Relaxed structures from a DFT study of EtNH2 adsorbed on amorphous HfO2 with 6.7 OH per nm²

They can include metastable forms and reference structures, such as a clean host or a free molecule. Learned potentials proposed many of the starting structures, and made any amorphous part.

A slab (C2H21Hf28NO63), relaxed in r2SCAN+rVV10 with the first 49 atoms held:
115
Lattice="11.0452 0 0 -0.3012 10.8186 0 0 0 34" pbc="T T F"
H 3.936 6.808 5
O 4.146 7.473 5.655
H 0.503 1.544 6.021
H 2.618 3.776 6.006
O 1.034 0.885 6.479
O 1.971 3.436 6.627
H 6.892 8.544 6.691
O 1.544 9.102 6.869
O 9.528 8.735 7.066
Hf 3.057 7.979 7.209
H 4.377 10.627 7.22
O 2.018 6.307 7.3
O 4.565 9.685 7.311
O 6.901 8.257 7.61
Hf -0.088 9.996 7.559
O 10.165 4.413 7.75
Hf 2.333 1.742 7.914
O 4.261 1.958 7.916
Hf 1.026 4.792 7.981
H 6.879 6.044 7.958
O 9.872 0.572 8.287
O 6.962 5.309 8.578
O 7.571 2.533 8.751
Hf 8.725 8.243 8.782
O 1.72 0.124 8.932
Hf 5.617 9.168 9.042
O 1.548 3.061 9.13
Hf 8.717 4.309 9.109
O 3.958 7.954 9.117
Hf 5.618 2.347 9.356
O 9.403 6.454 9.389
O 10.53 9.066 9.431
O 5.564 0.263 9.567
Hf 8.797 1.012 9.78
O 7.66 9.826 9.836
O 0.983 5.385 9.872
O 5.046 4.194 9.951
O 6.887 7.56 9.973
O 9.74 2.813 10.215
Hf 6.206 5.764 10.69
O 1.466 8.172 10.661
Hf 0.733 10.249 10.7
Hf -0.152 6.857 10.828
Hf 0.517 3.438 10.92
O 7.726 4.499 10.956
O 4.279 2.079 11.061
O 6.846 1.814 11.203
Hf 3.387 7.977 11.179
O 5.192 9.052 11.168
O 9.966 0.16 11.248
O 0.987 1.479 11.338
O 4.176 6.114 11.331
O 2.789 10.163 11.544
Hf 5.187 0.301 11.64
O 10.291 5.04 11.59
Hf 4.031 3.996 11.772
O 9.4 8.092 11.798
Hf 7.374 8.721 11.765
O 2.088 3.888 12.156
O 6.738 6.894 12.477
O 6.683 10.467 12.543
Hf 7.481 3.12 12.605
O 5.782 4.26 12.603
O 0.443 9.895 12.722
O 0.389 6.865 12.92
Hf 10.779 1.055 12.972
O 8.854 1.714 13.237
O -0.077 3.153 13.205
O 3.012 8.105 13.248
O 4.391 0.164 13.506
Hf 10.223 5.148 13.574
Hf 10.148 8.585 13.747
Hf 2.235 10.071 13.742
O 8.289 4.672 13.829
H 5.813 4.85 13.92
O 7.949 8.763 13.865
O 3.2 5.217 14.014
O 1.556 1.23 14.069
O 6.532 1.894 14.093
Hf 1.857 3.314 14.141
Hf 7.949 0.156 14.242
O 3.896 2.874 14.246
Hf 7.417 6.693 14.379
Hf 1.919 6.802 14.377
O 9.658 10.508 14.384
O 9.456 6.824 14.625
O 0.738 5.03 14.822
O 5.894 5.281 14.85
O 0.984 8.612 14.865
Hf 4.897 1.313 15.051
H 10.221 2.484 15.527
O 6.094 10.614 15.647
O 3.076 10.673 15.695
Hf 4.18 4.668 15.773
H 5.96 9.67 15.853
H 7.883 2.342 15.973
O 6.604 7.633 15.952
N 8.488 1.541 16.157
O 2.347 3.572 16.239
O 2.945 6.436 16.178
C 9.853 2.015 16.443
H 2.455 10.721 16.425
H 6.019 7.119 16.528
H 10.48 1.14 16.623
O 5.038 2.778 16.606
H 1.684 4.187 16.574
H 8.099 1.085 16.978
H 3.152 6.889 16.998
H 9.356 3.91 17.363
O 4.891 5.491 17.494
H 4.982 2.731 17.562
C 9.921 3.003 17.593
H -0.091 3.29 17.793
H 5.665 5.128 17.929
H 9.514 2.569 18.51

A slab (C2H21Hf28NO63), relaxed in r2SCAN+rVV10 with the first 49 atoms held:
115
Lattice="11.0452 0 0 -0.3012 10.8186 0 0 0 34" pbc="T T F"
H 3.936 6.808 5
O 4.146 7.473 5.655
H 0.503 1.544 6.021
H 2.618 3.776 6.006
O 1.034 0.885 6.479
O 1.971 3.436 6.627
H 6.892 8.544 6.691
O 1.544 9.102 6.869
O 9.528 8.735 7.066
Hf 3.057 7.979 7.209
H 4.377 10.627 7.22
O 2.018 6.307 7.3
O 4.565 9.685 7.311
O 6.901 8.257 7.61
Hf -0.088 9.996 7.559
O 10.165 4.413 7.75
Hf 2.333 1.742 7.914
O 4.261 1.958 7.916
Hf 1.026 4.792 7.981
H 6.879 6.044 7.958
O 9.872 0.572 8.287
O 6.962 5.309 8.578
O 7.571 2.533 8.751
Hf 8.725 8.243 8.782
O 1.72 0.124 8.932
Hf 5.617 9.168 9.042
O 1.548 3.061 9.13
Hf 8.717 4.309 9.109
O 3.958 7.954 9.117
Hf 5.618 2.347 9.356
O 9.403 6.454 9.389
O 10.53 9.066 9.431
O 5.564 0.263 9.567
Hf 8.797 1.012 9.78
O 7.66 9.826 9.836
O 0.983 5.385 9.872
O 5.046 4.194 9.951
O 6.887 7.56 9.973
O 9.74 2.813 10.215
Hf 6.206 5.764 10.69
O 1.466 8.172 10.661
Hf 0.733 10.249 10.7
Hf -0.152 6.857 10.828
Hf 0.517 3.438 10.92
O 7.726 4.499 10.956
O 4.279 2.079 11.061
O 6.846 1.814 11.203
Hf 3.387 7.977 11.179
O 5.192 9.052 11.168
O 9.976 0.157 11.24
O 0.991 1.483 11.34
O 4.175 6.114 11.331
O 2.791 10.165 11.546
Hf 5.186 0.301 11.641
O 10.292 5.038 11.594
Hf 4.03 3.996 11.774
O 9.401 8.093 11.797
Hf 7.373 8.72 11.768
O 2.085 3.889 12.158
O 6.741 6.892 12.478
O 6.684 10.468 12.545
Hf 7.481 3.122 12.596
O 5.783 4.264 12.601
O 0.447 9.896 12.723
O 0.39 6.866 12.92
Hf 10.781 1.056 12.967
O 8.855 1.711 13.208
O -0.079 3.15 13.223
O 3.013 8.107 13.248
O 4.397 0.165 13.51
Hf 10.225 5.146 13.578
Hf 10.149 8.585 13.746
Hf 2.238 10.074 13.744
O 8.293 4.66 13.841
H 5.813 4.852 13.92
O 7.949 8.762 13.866
O 3.199 5.218 14.014
O 1.558 1.229 14.072
O 6.54 1.899 14.092
Hf 1.856 3.317 14.144
Hf 7.95 0.166 14.241
O 3.899 2.876 14.242
Hf 7.418 6.694 14.383
Hf 1.92 6.805 14.377
O 9.657 10.51 14.377
O 9.457 6.823 14.624
O 0.741 5.035 14.825
O 5.894 5.282 14.85
O 0.985 8.614 14.865
Hf 4.905 1.32 15.052
H 8.331 2.569 15.63
O 6.113 10.632 15.66
O 3.083 10.679 15.697
Hf 4.181 4.67 15.774
H 10.622 1.734 15.86
H 5.98 9.69 15.875
O 6.607 7.632 15.956
N 8.543 1.67 16.062
O 2.351 3.566 16.241
O 2.949 6.439 16.177
H 2.463 10.728 16.428
H 6.023 7.119 16.533
O 5.031 2.776 16.614
H 1.68 4.164 16.593
C 9.887 1.722 16.668
H 7.845 1.552 16.793
H 9.975 3.854 17.034
H 3.154 6.891 16.998
H 10.049 0.781 17.198
O 4.891 5.49 17.494
H 4.923 2.723 17.566
C 10.088 2.916 17.585
H 5.662 5.119 17.927
H 0.045 2.901 18.019
H 9.366 2.915 18.405

A slab (C2H21Hf28NO63), relaxed in r2SCAN+rVV10 with the first 49 atoms held:
115
Lattice="11.0452 0 0 -0.3012 10.8186 0 0 0 34" pbc="T T F"
H 3.936 6.808 5
O 4.146 7.473 5.655
H 0.503 1.544 6.021
H 2.618 3.776 6.006
O 1.034 0.885 6.479
O 1.971 3.436 6.627
H 6.892 8.544 6.691
O 1.544 9.102 6.869
O 9.528 8.735 7.066
Hf 3.057 7.979 7.209
H 4.377 10.627 7.22
O 2.018 6.307 7.3
O 4.565 9.685 7.311
O 6.901 8.257 7.61
Hf -0.088 9.996 7.559
O 10.165 4.413 7.75
Hf 2.333 1.742 7.914
O 4.261 1.958 7.916
Hf 1.026 4.792 7.981
H 6.879 6.044 7.958
O 9.872 0.572 8.287
O 6.962 5.309 8.578
O 7.571 2.533 8.751
Hf 8.725 8.243 8.782
O 1.72 0.124 8.932
Hf 5.617 9.168 9.042
O 1.548 3.061 9.13
Hf 8.717 4.309 9.109
O 3.958 7.954 9.117
Hf 5.618 2.347 9.356
O 9.403 6.454 9.389
O 10.53 9.066 9.431
O 5.564 0.263 9.567
Hf 8.797 1.012 9.78
O 7.66 9.826 9.836
O 0.983 5.385 9.872
O 5.046 4.194 9.951
O 6.887 7.56 9.973
O 9.74 2.813 10.215
Hf 6.206 5.764 10.69
O 1.466 8.172 10.661
Hf 0.733 10.249 10.7
Hf -0.152 6.857 10.828
Hf 0.517 3.438 10.92
O 7.726 4.499 10.956
O 4.279 2.079 11.061
O 6.846 1.814 11.203
Hf 3.387 7.977 11.179
O 5.192 9.052 11.168
O 9.966 0.16 11.247
O 0.988 1.478 11.337
O 4.176 6.114 11.331
O 2.79 10.163 11.544
Hf 5.186 0.301 11.641
O 10.29 5.041 11.59
Hf 4.031 3.996 11.771
O 9.398 8.092 11.795
Hf 7.372 8.722 11.767
O 2.088 3.887 12.156
O 6.736 6.894 12.477
O 6.682 10.468 12.548
Hf 7.479 3.119 12.607
O 5.781 4.258 12.605
O 0.445 9.895 12.72
O 0.387 6.866 12.92
Hf 10.778 1.056 12.968
O 8.853 1.715 13.243
O -0.078 3.153 13.2
O 3.009 8.106 13.249
O 4.39 0.165 13.508
Hf 10.22 5.147 13.574
Hf 10.147 8.581 13.742
Hf 2.233 10.072 13.742
O 8.285 4.674 13.825
H 5.81 4.848 13.924
O 7.948 8.761 13.865
O 3.198 5.217 14.016
O 1.55 1.23 14.071
O 6.535 1.895 14.102
Hf 1.854 3.316 14.141
Hf 7.949 0.155 14.246
O 3.893 2.874 14.25
Hf 7.415 6.692 14.38
Hf 1.916 6.802 14.378
O 9.657 10.505 14.372
O 9.454 6.823 14.623
O 0.738 5.03 14.818
O 5.891 5.28 14.853
O 0.98 8.614 14.865
Hf 4.895 1.313 15.055
H 10.263 2.417 15.51
O 6.095 10.617 15.651
O 3.07 10.677 15.697
Hf 4.176 4.667 15.776
O 6.599 7.636 15.95
H 5.964 9.673 15.861
H 7.854 2.305 15.967
N 8.499 1.544 16.18
O 2.344 3.564 16.24
O 2.941 6.436 16.179
H 2.443 10.726 16.422
H 10.858 0.206 16.524
C 9.838 2.103 16.468
H 6.015 7.122 16.527
O 5.035 2.778 16.61
H 1.676 4.162 16.596
H 8.129 1.092 17.012
H 3.146 6.889 17.001
C 10.739 1.093 17.146
H 9.749 3.007 17.083
H 0.678 1.536 17.313
O 4.884 5.49 17.496
H 4.977 2.73 17.566
H 5.658 5.129 17.933
H 10.331 0.797 18.117

A slab (C2H21Hf28NO63), relaxed in r2SCAN+rVV10 with the first 49 atoms held:
115
Lattice="11.0452 0 0 -0.3012 10.8186 0 0 0 34" pbc="T T F"
H 3.936 6.808 5
O 4.146 7.473 5.655
H 0.503 1.544 6.021
H 2.618 3.776 6.006
O 1.034 0.885 6.479
O 1.971 3.436 6.627
H 6.892 8.544 6.691
O 1.544 9.102 6.869
O 9.528 8.735 7.066
Hf 3.057 7.979 7.209
H 4.377 10.627 7.22
O 2.018 6.307 7.3
O 4.565 9.685 7.311
O 6.901 8.257 7.61
Hf -0.088 9.996 7.559
O 10.165 4.413 7.75
Hf 2.333 1.742 7.914
O 4.261 1.958 7.916
Hf 1.026 4.792 7.981
H 6.879 6.044 7.958
O 9.872 0.572 8.287
O 6.962 5.309 8.578
O 7.571 2.533 8.751
Hf 8.725 8.243 8.782
O 1.72 0.124 8.932
Hf 5.617 9.168 9.042
O 1.548 3.061 9.13
Hf 8.717 4.309 9.109
O 3.958 7.954 9.117
Hf 5.618 2.347 9.356
O 9.403 6.454 9.389
O 10.53 9.066 9.431
O 5.564 0.263 9.567
Hf 8.797 1.012 9.78
O 7.66 9.826 9.836
O 0.983 5.385 9.872
O 5.046 4.194 9.951
O 6.887 7.56 9.973
O 9.74 2.813 10.215
Hf 6.206 5.764 10.69
O 1.466 8.172 10.661
Hf 0.733 10.249 10.7
Hf -0.152 6.857 10.828
Hf 0.517 3.438 10.92
O 7.726 4.499 10.956
O 4.279 2.079 11.061
O 6.846 1.814 11.203
Hf 3.387 7.977 11.179
O 5.192 9.052 11.168
O 9.967 0.161 11.248
O 0.989 1.48 11.34
O 4.175 6.113 11.334
O 2.787 10.164 11.545
Hf 5.19 0.301 11.643
O 10.289 5.039 11.588
Hf 4.031 3.993 11.769
O 9.401 8.093 11.798
Hf 7.375 8.719 11.764
O 2.088 3.896 12.159
O 6.739 6.893 12.476
O 6.688 10.466 12.538
Hf 7.472 3.118 12.611
O 5.775 4.262 12.616
O 0.443 9.893 12.722
O 0.389 6.861 12.915
Hf 10.778 1.056 12.972
O 8.854 1.718 13.24
O -0.077 3.153 13.201
O 3.013 8.103 13.245
O 4.396 0.151 13.509
Hf 10.219 5.145 13.571
Hf 10.149 8.586 13.748
Hf 2.235 10.072 13.741
O 8.282 4.676 13.831
H 5.788 4.88 13.938
O 7.947 8.759 13.866
O 3.196 5.207 14.043
O 1.552 1.225 14.072
O 6.527 1.879 14.079
Hf 1.854 3.314 14.144
Hf 7.946 0.156 14.24
O 3.883 2.858 14.257
Hf 7.425 6.691 14.377
Hf 1.918 6.796 14.361
O 9.656 10.507 14.384
O 9.461 6.823 14.619
O 0.732 5.031 14.822
O 5.874 5.315 14.865
O 0.984 8.604 14.865
Hf 4.896 1.308 15.06
H 10.109 2.598 15.494
O 6.095 10.607 15.647
O 3.07 10.674 15.698
Hf 4.18 4.652 15.802
H 5.967 9.664 15.858
H 7.809 2.289 16.03
O 6.657 7.637 15.979
N 8.472 1.526 16.168
O 2.335 3.571 16.241
O 2.96 6.469 16.176
C 9.811 2.09 16.415
H 2.433 10.773 16.41
H 10.503 1.259 16.557
O 5.063 2.774 16.572
H 1.666 4.179 16.577
H 6.138 7.08 16.571
H 8.149 1.027 16.993
H 2.987 7.002 16.972
H 9.193 3.917 17.397
H 5.33 2.958 17.476
C 9.846 3.061 17.581
O 4.909 5.203 17.599
H 10.859 3.435 17.741
H 4.663 5.888 18.219
H 9.522 2.577 18.506

A slab (C2H21Hf28NO63), relaxed in r2SCAN+rVV10 with the first 49 atoms held:
115
Lattice="11.0452 0 0 -0.3012 10.8186 0 0 0 34" pbc="T T F"
H 3.936 6.808 5
O 4.146 7.473 5.655
H 0.503 1.544 6.021
H 2.618 3.776 6.006
O 1.034 0.885 6.479
O 1.971 3.436 6.627
H 6.892 8.544 6.691
O 1.544 9.102 6.869
O 9.528 8.735 7.066
Hf 3.057 7.979 7.209
H 4.377 10.627 7.22
O 2.018 6.307 7.3
O 4.565 9.685 7.311
O 6.901 8.257 7.61
Hf -0.088 9.996 7.559
O 10.165 4.413 7.75
Hf 2.333 1.742 7.914
O 4.261 1.958 7.916
Hf 1.026 4.792 7.981
H 6.879 6.044 7.958
O 9.872 0.572 8.287
O 6.962 5.309 8.578
O 7.571 2.533 8.751
Hf 8.725 8.243 8.782
O 1.72 0.124 8.932
Hf 5.617 9.168 9.042
O 1.548 3.061 9.13
Hf 8.717 4.309 9.109
O 3.958 7.954 9.117
Hf 5.618 2.347 9.356
O 9.403 6.454 9.389
O 10.53 9.066 9.431
O 5.564 0.263 9.567
Hf 8.797 1.012 9.78
O 7.66 9.826 9.836
O 0.983 5.385 9.872
O 5.046 4.194 9.951
O 6.887 7.56 9.973
O 9.74 2.813 10.215
Hf 6.206 5.764 10.69
O 1.466 8.172 10.661
Hf 0.733 10.249 10.7
Hf -0.152 6.857 10.828
Hf 0.517 3.438 10.92
O 7.726 4.499 10.956
O 4.279 2.079 11.061
O 6.846 1.814 11.203
Hf 3.387 7.977 11.179
O 5.192 9.052 11.168
O 9.974 0.161 11.249
O 0.991 1.483 11.341
O 4.176 6.115 11.334
Hf 5.15 0.297 11.636
O 10.293 5.04 11.599
O 2.799 10.182 11.55
Hf 7.384 8.697 11.746
Hf 4.033 3.989 11.792
O 9.41 8.097 11.799
O 2.082 3.906 12.152
O 6.747 6.888 12.468
O 6.694 10.46 12.492
Hf 7.493 3.131 12.588
O 5.797 4.27 12.599
O 0.458 9.909 12.73
O 0.398 6.87 12.919
Hf 10.792 1.06 12.981
O 8.863 1.721 13.227
O -0.072 3.153 13.222
O 3.02 8.12 13.245
O 4.447 0.149 13.532
Hf 10.24 5.156 13.585
O 8.298 4.682 13.841
Hf 10.168 8.604 13.756
O 7.938 8.766 13.849
Hf 2.261 10.1 13.762
H 5.803 4.907 13.888
O 3.208 5.223 14.013
Hf 7.911 0.144 14.143
O 1.564 1.228 14.073
O 6.582 1.892 14.091
O 3.895 2.856 14.149
Hf 1.865 3.324 14.138
Hf 7.441 6.719 14.386
Hf 1.934 6.812 14.373
O 9.627 10.524 14.385
O 9.479 6.84 14.622
O 0.756 5.034 14.829
O 5.884 5.347 14.815
O 0.996 8.632 14.861
Hf 4.925 1.391 15.071
H 9.435 2.33 15.579
O 3.117 10.742 15.709
O 6.229 10.742 15.702
H 7.747 4.047 15.844
Hf 4.205 4.711 15.787
O 6.728 7.587 16.032
H 6.111 9.833 16.026
O 2.431 3.529 16.215
O 2.961 6.487 16.163
O 5.179 2.908 16.512
H 2.513 10.812 16.453
H 6.128 7.094 16.613
C 9.386 2.177 16.661
H 1.758 4.05 16.669
H 6.116 3.126 16.797
H 8.643 1.402 16.875
N 7.7 3.933 16.857
H 10.361 1.812 16.989
H 3.142 6.928 16.996
H 9.793 4.226 17.161
H 7.484 4.856 17.225
C 9.009 3.477 17.345
O 4.904 5.568 17.489
H 5.362 5.011 18.123
H 8.945 3.334 18.426
